Relaxed structures from a DFT study of the 180° domain wall on (10-10) in wurtzite Al0.926Zn0.037Hf0.037N

They can include metastable forms and reference structures, such as a clean host or a free molecule. Learned potentials proposed many of the starting structures, and made any amorphous part.

The alloy with the wall at one place (100 Al, 4 Hf, 108 N and 4 Zn atoms), relaxed in r2SCAN+rVV10:
216
Lattice="9.9956 0 0 0 9.3808 0 0.0335 1.5473 24.4311" pbc="T T T"
N 7.765 5.377 0.946
N 2.774 8.486 0.937
N 7.576 8.509 0.923
Al 9.664 2.245 0.969
N 2.749 2.266 0.953
Al 4.678 2.259 0.96
N 7.742 2.257 0.965
Al 4.712 5.378 0.992
Al 9.681 5.392 0.984
Al 4.73 8.505 0.952
Zn 9.689 8.506 0.976
N 2.767 5.385 1.072
Al 2.155 0.66 1.774
N 5.25 0.716 1.819
Al 7.145 0.684 1.81
N 0.256 3.814 1.845
Al 2.137 3.807 1.83
N 5.28 3.815 1.829
Al 7.175 3.816 1.817
N 5.258 6.921 1.836
Al 7.162 6.954 1.819
N 0.309 0.791 1.9
N 0.311 6.854 1.9
Al 2.159 6.979 1.883
N 2.811 0.568 3.573
Al 4.722 0.638 3.618
N 7.73 0.698 3.631
Al 9.616 0.667 3.618
Al 4.722 3.85 3.633
N 7.724 3.818 3.639
Al 9.616 3.841 3.639
N 2.805 3.908 3.599
N 7.768 6.932 3.628
Al 9.658 6.937 3.638
Al 4.68 6.953 3.649
N 2.776 6.95 3.666
N 5.316 8.493 4.437
Al 7.146 2.246 4.538
N 5.19 2.251 4.546
Al 2.162 5.427 4.546
N 5.269 5.385 4.545
Al 7.169 5.396 4.542
N 0.242 8.511 4.529
Al 7.17 8.496 4.535
Hf 2.226 2.226 4.559
N 0.18 2.259 4.566
N 0.261 5.367 4.556
Al 2.15 8.464 4.557
N 7.73 2.259 6.343
N 2.757 5.375 6.337
N 7.769 5.377 6.337
Zn 4.654 8.505 6.342
N 7.774 8.507 6.343
Al 9.679 8.506 6.346
Al 4.725 2.246 6.407
Al 9.614 2.258 6.388
Al 4.678 5.392 6.35
Al 9.659 5.38 6.351
N 2.613 8.522 6.352
N 2.801 2.252 6.501
Al 7.159 0.676 7.248
N 5.262 3.831 7.248
Al 7.157 3.832 7.237
Al 2.159 6.946 7.23
Al 7.161 6.944 7.237
N 0.244 0.708 7.264
Al 2.151 0.655 7.305
N 5.304 0.765 7.318
N 0.263 3.816 7.255
Al 2.165 3.857 7.285
N 5.3 6.85 7.295
N 0.251 6.931 7.252
Al 4.679 3.832 9.043
N 7.758 3.821 9.035
N 2.763 6.928 9.025
Al 4.68 6.933 9.028
N 7.769 6.946 9.049
Al 9.661 6.937 9.042
N 2.756 0.683 9.097
Al 4.679 0.69 9.051
N 7.77 0.69 9.058
Al 9.659 0.691 9.059
N 2.768 3.845 9.053
Al 9.658 3.827 9.051
Al 2.166 2.289 9.902
N 5.261 2.267 9.945
Al 7.159 2.257 9.919
Al 2.172 5.392 9.946
Al 7.162 5.386 9.931
Al 2.167 8.464 9.904
N 5.268 8.501 9.939
Al 7.166 8.504 9.93
N 0.262 2.261 9.955
N 0.268 5.381 9.95
N 5.258 5.379 9.964
N 0.264 8.503 9.954
Al 4.726 2.3 11.73
N 7.723 2.266 11.727
Al 9.614 2.283 11.735
N 2.807 2.376 11.687
N 2.767 5.38 11.744
N 7.764 5.377 11.719
Al 9.659 5.385 11.745
N 2.814 8.382 11.687
Al 4.732 8.461 11.731
N 7.726 8.508 11.748
Al 9.619 8.477 11.737
Al 4.678 5.384 11.752
N 0.256 3.815 12.648
Al 7.172 3.84 12.636
Al 2.154 3.869 12.646
N 0.27 6.948 12.637
Al 7.173 6.921 12.648
N 0.187 10.073 12.64
Hf 2.226 10.069 12.637
N 5.19 10.073 12.645
Al 7.15 10.082 12.643
N 5.272 3.833 12.655
Al 2.16 6.891 12.65
N 5.271 6.929 12.661
N 2.768 3.821 14.438
N 7.77 3.834 14.43
N 7.816 6.842 14.381
N 2.758 6.924 14.438
N 7.769 10.181 14.401
Al 4.667 3.836 14.45
Al 9.657 3.821 14.466
Al 4.666 6.935 14.473
Al 9.667 6.939 14.462
Al 4.703 10.066 14.502
Al 9.624 10.075 14.504
N 2.796 10.089 14.573
Zn 7.17 8.481 15.25
N 0.278 2.261 15.337
N 5.225 2.273 15.316
Al 7.141 2.302 15.267
N 0.269 5.372 15.324
Al 2.181 5.376 15.333
N 5.257 5.37 15.324
Al 7.184 5.387 15.318
N 0.296 8.511 15.32
Al 2.197 2.293 15.362
Al 2.246 8.473 15.378
N 5.086 8.5 15.351
N 7.23 2.375 17.144
Al 0.401 2.274 17.223
N 2.318 2.26 17.225
Al 5.3 2.293 17.199
Al 0.354 5.37 17.212
N 2.264 5.363 17.216
Al 5.353 5.389 17.222
N 7.282 5.374 17.209
Al 5.306 8.446 17.195
Al 0.393 8.473 17.211
N 2.294 8.499 17.249
N 7.21 8.382 17.265
N 4.708 6.915 18.005
Al 2.878 3.827 18.092
N 4.763 3.826 18.105
N 9.759 3.807 18.09
Al 7.864 3.861 18.093
Al 2.871 6.916 18.101
Al 7.877 6.886 18.116
N 9.782 6.931 18.078
Al 2.903 10.069 18.082
N 4.833 10.076 18.101
Hf 7.788 10.065 18.103
N 9.841 10.067 18.088
Al 0.372 3.804 19.896
N 2.265 3.791 19.873
Al 5.366 3.812 19.92
N 7.28 3.794 19.903
Al 0.348 6.924 19.903
N 2.262 6.925 19.92
Zn 5.389 6.928 19.908
N 7.418 6.921 19.92
Al 0.409 10.07 19.931
N 2.296 10.086 19.873
Al 5.318 10.061 19.969
N 7.233 10.064 20.064
Al 2.882 8.521 20.748
Al 2.876 2.257 20.796
N 4.769 2.258 20.817
N 9.779 2.252 20.79
Al 2.889 5.333 20.751
N 9.776 5.348 20.797
Al 7.871 5.365 20.803
Al 7.874 8.456 20.847
N 9.78 8.506 20.774
Al 7.875 2.272 20.866
N 4.745 5.273 20.874
N 4.731 8.573 20.878
N 2.221 5.227 22.54
N 2.217 8.639 22.529
Al 0.369 2.239 22.619
N 2.273 2.245 22.605
Al 5.377 2.247 22.625
N 7.26 2.262 22.638
Al 0.327 5.307 22.589
Al 5.397 5.344 22.609
N 7.301 5.369 22.63
Al 5.397 8.514 22.614
N 7.291 8.47 22.643
Al 0.32 8.559 22.581
N 9.731 10.081 23.388
Al 2.885 3.757 23.487
N 4.799 3.805 23.512
Al 7.857 3.798 23.517
N 9.775 3.791 23.504
Hf 2.723 6.938 23.486
N 4.8 6.926 23.508
Al 7.897 6.926 23.501
N 9.907 6.929 23.497
Al 2.885 10.104 23.485
N 4.8 10.065 23.494
Al 7.859 10.068 23.517
